Relaxed surfaces of OSAs4Sn6 (Cm)

Miller indices refer to the conventional cell with roughly a = 6.9 Å, b = 12.0 Å, c = 7.2 Å, beta = 107.0°. A slab's termination, or an adsorbate's site, needn't be the most stable one. Unless it was free, the lattice is the bulk crystal's, which may come from another functional.

A (001) slab with H added as an adsorbate (8 As, 1 H, 2 O, 2 S and 12 Sn atoms), relaxed in r2SCAN with the first 18 atoms held:
25
Lattice="-3.4229 5.9219 0 -3.4229 -5.9219 0 0 0 26.3687" pbc="T T F"
Sn -3.564 -1.895 5.849
Sn -0.239 0 5.771
Sn -3.564 1.895 5.849
As -2.478 -3.963 7.293
S -2.441 0 7.305
As -2.478 3.963 7.293
Sn -4.476 -4.089 9.443
Sn -4.861 0 9.43
Sn -4.476 4.089 9.443
O -0.082 0 10.098
As -3.427 -1.956 10.952
As -3.427 1.956 10.952
Sn -5.547 -2.003 12.92
Sn -2.175 0 12.917
Sn -5.547 2.003 12.92
S -4.361 0 14.347
As -4.443 -3.938 14.481
As -4.443 3.938 14.481
Sn -6.367 0 16.328
Sn -2.974 -2.069 16.476
Sn -2.974 2.069 16.476
O -2.058 0 17.19
As -5.229 -1.908 17.908
As -5.229 1.908 17.908
H -2.088 0 18.159

A (001) slab with H added as an adsorbate (8 As, 1 H, 2 O, 2 S and 12 Sn atoms), relaxed in r2SCAN with the first 18 atoms held:
25
Lattice="-3.4229 5.9219 0 -3.4229 -5.9219 0 0 0 26.3687" pbc="T T F"
Sn -3.564 -1.895 5.849
Sn -0.239 0 5.771
Sn -3.564 1.895 5.849
As -2.478 -3.963 7.293
S -2.441 0 7.305
As -2.478 3.963 7.293
Sn -4.476 -4.089 9.443
Sn -4.861 0 9.43
Sn -4.476 4.089 9.443
O -0.082 0 10.098
As -3.427 -1.956 10.952
As -3.427 1.956 10.952
Sn -5.547 -2.003 12.92
Sn -2.175 0 12.917
Sn -5.547 2.003 12.92
S -4.361 0 14.347
As -4.443 -3.938 14.481
As -4.443 3.938 14.481
Sn -6.799 0.041 16.396
Sn -3.126 1.583 16.422
Sn -2.833 -2.066 16.553
O -2.018 -0.135 17.101
As -5.37 -2.046 17.541
As -5.361 1.769 17.967
H -5.312 -1.775 19.034

A (001) slab (8 As, 2 O, 2 S and 12 Sn atoms), relaxed in r2SCAN with the first 18 atoms held:
24
Lattice="-3.4229 5.9219 0 -3.4229 -5.9219 0 0 0 26.3687" pbc="T T F"
Sn -3.564 -1.895 5.849
Sn -0.239 0 5.771
Sn -3.564 1.895 5.849
As -2.478 -3.963 7.293
S -2.441 0 7.305
As -2.478 3.963 7.293
Sn -4.476 -4.089 9.443
Sn -4.861 0 9.43
Sn -4.476 4.089 9.443
O -0.082 0 10.098
As -3.427 -1.956 10.952
As -3.427 1.956 10.952
Sn -5.547 -2.003 12.92
Sn -2.175 0 12.917
Sn -5.547 2.003 12.92
S -4.361 0 14.347
As -4.443 -3.938 14.481
As -4.443 3.938 14.481
Sn -6.524 0 16.434
Sn -2.761 -1.863 16.645
Sn -2.761 1.863 16.645
O -1.801 0 17.137
As -5.146 -1.897 17.903
As -5.146 1.897 17.903

A (001) slab with OH added as an adsorbate (8 As, 1 H, 3 O, 2 S and 12 Sn atoms), relaxed in r2SCAN with the first 18 atoms held:
26
Lattice="-3.4229 5.9219 0 -3.4229 -5.9219 0 0 0 26.3687" pbc="T T F"
As -4.951 -1.898 5.904
As -4.951 1.898 5.904
O -1.638 0 6.638
Sn -2.567 -1.858 7.121
Sn -2.567 1.858 7.121
Sn -6.342 0 7.401
As -4.443 -3.938 9.388
As -4.443 3.938 9.388
S -4.361 0 9.522
Sn -5.547 -2.003 10.949
Sn -5.547 2.003 10.949
Sn -2.175 0 10.952
As -3.427 -1.956 12.917
As -3.427 1.956 12.917
O -0.082 0 13.771
Sn -4.476 -4.089 14.426
Sn -4.861 0 14.438
Sn -4.476 4.089 14.426
As -5.645 -1.875 16.36
As -5.648 1.882 16.366
S -2.288 0 16.471
Sn -3.404 -1.887 17.925
Sn -3.406 1.883 17.929
Sn -6.753 0.001 18.065
O -4.416 0.009 18.903
H -4.357 0.007 19.866

A (001) slab with OH added as an adsorbate (8 As, 1 H, 3 O, 2 S and 12 Sn atoms), relaxed in r2SCAN with the first 18 atoms held:
26
Lattice="-3.4229 5.9219 0 -3.4229 -5.9219 0 0 0 26.3687" pbc="T T F"
As -4.951 -1.898 5.904
As -4.951 1.898 5.904
O -1.638 0 6.638
Sn -2.567 -1.858 7.121
Sn -2.567 1.858 7.121
Sn -6.342 0 7.401
As -4.443 -3.938 9.388
As -4.443 3.938 9.388
S -4.361 0 9.522
Sn -5.547 -2.003 10.949
Sn -5.547 2.003 10.949
Sn -2.175 0 10.952
As -3.427 -1.956 12.917
As -3.427 1.956 12.917
O -0.082 0 13.771
Sn -4.476 -4.089 14.426
Sn -4.861 0 14.438
Sn -4.476 4.089 14.426
As -2.45 -4.055 16.691
S -2.487 0.112 16.828
As -2.701 3.992 16.843
Sn -3.628 -1.963 17.719
Sn -3.672 1.929 18.341
Sn -0.306 0.106 18.371
O -3.097 -1.919 19.643
H -3.386 -1.133 20.12
